Relaxed structures: LaGa3

Films of LaGa3 with (001) faces were cut to different thicknesses. Each has the bulk's composition, and bare surfaces. The in-plane lattice was held at the bulk's, and all atoms relaxed.

LaGa3 (C2/m), relaxed in r2SCAN+D4:
{"group": "C2/m", "cell": {"a": 11.466, "b": 4.26, "c": 7.254, "beta": 106.28}, "sites": [["Ga", "4i", 0.1009, 0.5, 0.958], ["Ga", "4i", 0.1061, 0.5, 0.6021], ["Ga", "4i", 0.1854, 0, 0.8043], ["La", "4i", 0.1083, 0, 0.2906]]}

The (001) surface of LaGa3 (C2/m), 6.9 Å film, relaxed in r2SCAN:
8
Lattice="4.2803 0 0 -2.1401 5.7594 0 0 0 18.5719" pbc="T T F"
Ga 2.14 0.245 6.403
La 0 2.592 7.227
Ga 2.14 5.15 7.837
Ga 2.14 0.716 8.956
Ga 2.14 3.218 9.616
Ga 0 4.544 10.735
La 0 1.343 11.345
Ga 2.14 3.69 12.169

The (001) surface of LaGa3 (C2/m), 6.9 Å film, relaxed in PBEsol:
8
Lattice="4.2475 0 0 -2.1238 5.6804 0 0 0 18.5719" pbc="T T F"
Ga 2.124 0.278 6.38
La 0 2.584 7.274
Ga 2.124 5.095 7.864
Ga 2.124 0.704 8.94
Ga 2.124 3.177 9.631
Ga 0 4.466 10.708
La 0 1.297 11.298
Ga 2.124 3.602 12.192

The (001) surface of LaGa3 (C2/m), 6.9 Å film, relaxed in r2SCAN+D4:
8
Lattice="4.2601 0 0 -2.13 5.7327 0 0 0 18.5719" pbc="T T F"
Ga 2.13 0.245 6.401
La 0 2.59 7.225
Ga 2.13 5.131 7.848
Ga 2.13 0.713 8.953
Ga 2.13 3.203 9.619
Ga 0 4.518 10.724
La 0 1.326 11.347
Ga 2.13 3.671 12.171

The (001) surface of LaGa3 (C2/m), 13.9 Å film, relaxed in r2SCAN+D4:
16
Lattice="4.2601 0 0 -2.13 5.7327 0 0 0 25.4972" pbc="T T F"
Ga 2.13 0.197 6.376
La 0 2.581 7.227
Ga 2.13 5.103 7.77
Ga 2.13 0.669 8.909
Ga 2.13 3.159 9.536
Ga 0 4.478 10.612
La 0 1.271 11.304
Ga 2.13 3.929 12.017
Ga 2.13 1.946 13.481
La 0 4.603 14.193
Ga 0 1.396 14.886
Ga 2.13 2.716 15.961
Ga 2.13 5.205 16.588
Ga 2.13 0.772 17.728
La 0 3.293 18.27
Ga 2.13 5.677 19.121

The (001) surface of LaGa3 (C2/m), 20.8 Å film, relaxed in r2SCAN:
24
Lattice="4.2803 0 0 -2.1401 5.7594 0 0 0 32.4224" pbc="T T F"
Ga 2.14 0.15 6.316
La 0 2.547 7.193
Ga 2.14 5.079 7.711
Ga 2.14 0.628 8.851
Ga 2.14 3.126 9.494
Ga 0 4.451 10.55
La 0 1.242 11.255
Ga 2.14 3.915 11.979
Ga 2.14 1.909 13.431
La 0 4.593 14.168
Ga 0 1.394 14.832
Ga 2.14 2.685 15.923
Ga 2.14 5.184 16.5
Ga 2.14 0.715 17.591
La 0 3.275 18.254
Ga 0 0.2 18.992
Ga 2.14 3.954 20.444
La 2.14 0.868 21.168
Ga 0 3.417 21.873
Ga 2.14 4.742 22.928
Ga 0 1.482 23.571
Ga 2.14 2.79 24.712
La 0 5.321 25.23
Ga 0 1.959 26.106

The (001) surface of LaGa3 (C2/m), 20.8 Å film, relaxed in PBEsol:
24
Lattice="4.2475 0 0 -2.1238 5.6804 0 0 0 32.4224" pbc="T T F"
Ga 2.124 0.269 6.373
La 0 2.625 7.299
Ga 2.124 5.111 7.793
Ga 2.124 0.706 8.913
Ga 2.124 3.177 9.568
Ga 0 4.483 10.627
La 0 1.296 11.285
Ga 2.124 3.941 12.05
Ga 2.124 1.895 13.426
La 0 4.551 14.207
Ga 0 1.372 14.822
Ga 2.124 2.644 15.915
Ga 2.124 5.117 16.508
Ga 2.124 0.708 17.601
La 0 3.21 18.215
Ga 0 0.185 18.996
Ga 2.124 3.819 20.372
La 2.124 0.784 21.138
Ga 0 3.278 21.796
Ga 2.124 4.584 22.854
Ga 0 1.375 23.509
Ga 2.124 2.65 24.629
La 0 5.135 25.123
Ga 0 1.811 26.049

The (001) surface of LaGa3 (C2/m), 20.8 Å film, relaxed in r2SCAN+D4:
24
Lattice="4.2601 0 0 -2.13 5.7327 0 0 0 32.4224" pbc="T T F"
Ga 2.13 0.155 6.347
La 0 2.547 7.214
Ga 2.13 5.066 7.753
Ga 2.13 0.632 8.879
Ga 2.13 3.119 9.521
Ga 0 4.439 10.578
La 0 1.239 11.272
Ga 2.13 3.9 11.997
Ga 2.13 1.901 13.441
La 0 4.574 14.177
Ga 0 1.386 14.835
Ga 2.13 2.672 15.923
Ga 2.13 5.16 16.5
Ga 2.13 0.713 17.588
La 0 3.258 18.246
Ga 0 0.198 18.982
Ga 2.13 3.932 20.426
La 2.13 0.86 21.15
Ga 0 3.393 21.844
Ga 2.13 4.713 22.902
Ga 0 1.468 23.544
Ga 2.13 2.766 24.67
La 0 5.285 25.208
Ga 0 1.944 26.076
